Relaxed structures: Ge0.96875Sn0.03125/Si0.75Ge0.25 on Si0.75Ge0.25(001)

Each layer is strained to the substrate's lattice, and an alloy is one quasirandom cell.

A superlattice of the two layers (Ge58Si37Sn), relaxed in r2SCAN:
96
Lattice="7.7584 0 0 0 7.7584 0 0 0 33.8995" pbc="T T T"
Ge 3.879 0.003 0.691
Ge 0.004 3.902 0.727
Ge 3.875 3.875 0.701
Ge 0.001 7.734 0.717
Ge 1.946 0.001 2.137
Ge 1.946 3.878 2.176
Ge 5.813 3.884 2.168
Ge 5.813 7.753 2.162
Ge 1.94 1.914 3.596
Ge 5.818 1.937 3.616
Ge 1.946 5.844 3.594
Ge 5.812 5.821 3.626
Ge 0.015 1.917 5.055
Ge 3.865 1.917 5.057
Ge 0.017 5.841 5.053
Ge 3.862 5.841 5.065
Ge 7.756 0 6.548
Ge 0.083 3.88 6.454
Ge 3.796 3.877 6.458
Ge 3.881 0.002 6.552
Ge 1.939 0.001 8.003
Ge 5.82 0 8.018
Ge 1.939 3.878 7.989
Sn 5.819 3.879 8.004
Ge 1.939 1.941 9.458
Ge 1.939 5.818 9.457
Ge 5.819 1.856 9.552
Ge 5.819 5.903 9.551
Ge 0.022 1.923 10.95
Ge 0.022 5.836 10.949
Ge 3.858 5.836 10.95
Ge 3.857 1.923 10.951
Ge 0.024 0 12.415
Ge 3.855 0 12.417
Ge 0.001 3.879 12.382
Ge 3.878 3.88 12.386
Ge 5.82 0.001 13.841
Ge 1.937 3.881 13.841
Ge 5.821 3.879 13.838
Ge 1.938 7.757 13.874
Ge 1.938 1.943 15.294
Ge 5.82 1.941 15.296
Ge 1.935 5.815 15.3
Ge 5.823 5.818 15.292
Ge 3.873 1.94 16.746
Ge 3.879 5.82 16.741
Ge 0.006 1.938 16.751
Ge 0 5.822 16.758
Si 0.027 3.877 18.137
Si 3.852 3.883 18.126
Si 3.877 7.756 18.139
Si 0.002 0.004 18.161
Si 5.807 0.018 19.489
Si 1.944 3.884 19.505
Ge 5.814 3.861 19.483
Si 1.95 7.755 19.501
Si 1.97 1.937 20.844
Si 5.786 1.919 20.863
Si 1.945 5.822 20.87
Ge 5.813 5.841 20.9
Ge 0.001 1.93 22.205
Si 3.875 1.955 22.232
Si 0.032 5.827 22.241
Si 3.846 5.803 22.263
Ge 3.876 0.007 23.638
Ge 0.025 3.896 23.628
Si 3.854 3.871 23.608
Ge 0.003 7.741 23.659
Si 1.944 0.025 25.031
Si 1.969 3.854 25.008
Ge 5.788 3.882 25.027
Si 5.814 7.756 25.05
Si 1.945 1.939 26.381
Si 5.815 1.919 26.409
Ge 1.948 5.819 26.386
Si 5.811 5.84 26.416
Si 0.012 1.937 27.74
Si 3.869 1.932 27.749
Si 3.896 5.827 27.776
Si 7.743 5.822 27.768
Si 0.006 0.009 29.114
Si 3.873 0.004 29.119
Si 0.025 3.872 29.092
Si 3.855 3.876 29.088
Ge 5.816 3.851 30.45
Si 5.817 0.026 30.455
Si 1.943 3.882 30.467
Si 1.941 7.756 30.478
Si 1.964 1.942 31.816
Si 5.794 1.917 31.839
Si 1.94 5.816 31.837
Ge 5.82 5.842 31.853
Ge 0.003 1.94 33.192
Si 3.876 1.939 33.192
Si 0.027 5.817 33.214
Si 3.854 5.818 33.211
